Relaxed surfaces of NH2InS2ScCl (P21/m)

Miller indices refer to the conventional cell with roughly a = 5.2 Å, b = 3.6 Å, c = 14.2 Å, beta = 91.0°. A slab's termination, or an adsorbate's site, needn't be the most stable one. Unless it was free, the lattice is the bulk crystal's, which may come from another functional.

A (001) slab (2 Cl, 4 H, 2 In, 2 N, 4 S and 2 Sc atoms), relaxed in r2SCAN+rVV10:
16
Lattice="3.5886 0 0 0 5.1868 0 0 0 27.0752" pbc="T T F"
Cl 0.897 1.435 7.323
Sc 2.691 1.437 9.034
S 2.691 4.031 9.221
S 0.897 1.431 10.898
In 0.897 3.999 11.13
N 2.691 4.102 12.486
H 2.691 5.031 12.906
H 2.691 3.452 13.271
H 0.897 1.735 13.804
H 0.897 0.156 14.169
N 0.897 1.085 14.589
In 2.691 1.187 15.945
S 2.691 3.755 16.177
S 0.897 1.156 17.855
Sc 0.897 3.75 18.041
Cl 2.691 3.752 19.752

A (001) slab (2 Cl, 4 H, 2 In, 2 N, 4 S and 2 Sc atoms), relaxed in r2SCAN+rVV10:
16
Lattice="3.5886 0 0 0 5.1868 0 0 0 28.516" pbc="T T F"
H 0.897 0.579 7.535
H 0.897 2.214 7.539
N 0.897 1.395 8.141
In 2.691 1.394 9.504
S 2.691 3.987 9.72
S 0.897 1.394 11.413
Sc 0.897 3.989 11.583
Cl 2.691 3.986 13.292
Cl 0.897 1.386 15.224
Sc 2.691 1.384 16.933
S 2.691 3.978 17.103
S 0.897 1.385 18.796
In 0.897 3.979 19.012
N 2.691 3.978 20.375
H 2.691 3.158 20.977
H 2.691 4.794 20.981

A (001) slab (4 Cl, 8 H, 4 In, 4 N, 8 S and 4 Sc atoms), relaxed in r2SCAN+rVV10 with the first 22 atoms held:
32
Lattice="3.5886 0 0 0 5.1868 0 0 0 41.0494" pbc="T T F"
N 2.691 4.074 12.541
H 2.691 5.02 12.91
H 2.691 3.471 13.359
H 0.897 1.716 13.717
H 0.897 0.167 14.165
N 0.897 1.113 14.534
In 2.691 1.244 15.871
S 2.691 3.802 16.098
S 0.897 1.2 17.762
Sc 0.897 3.793 17.935
Cl 2.691 3.798 19.625
Cl 0.897 1.204 21.424
Sc 2.691 1.208 23.114
S 2.691 3.801 23.288
S 0.897 1.199 24.951
In 0.897 3.757 25.178
N 2.691 3.888 26.515
H 2.691 4.834 26.884
H 2.691 3.285 27.333
H 0.897 1.53 27.691
H 0.897 5.168 28.139
N 0.897 0.927 28.508
Cl 0.897 1.391 7.358
Sc 2.691 1.393 9.069
S 2.691 3.986 9.274
S 0.897 1.383 10.932
In 0.897 3.947 11.184
In 2.691 1.054 29.865
S 2.691 3.618 30.118
S 0.897 1.015 31.776
Sc 0.897 3.608 31.98
Cl 2.691 3.61 33.691
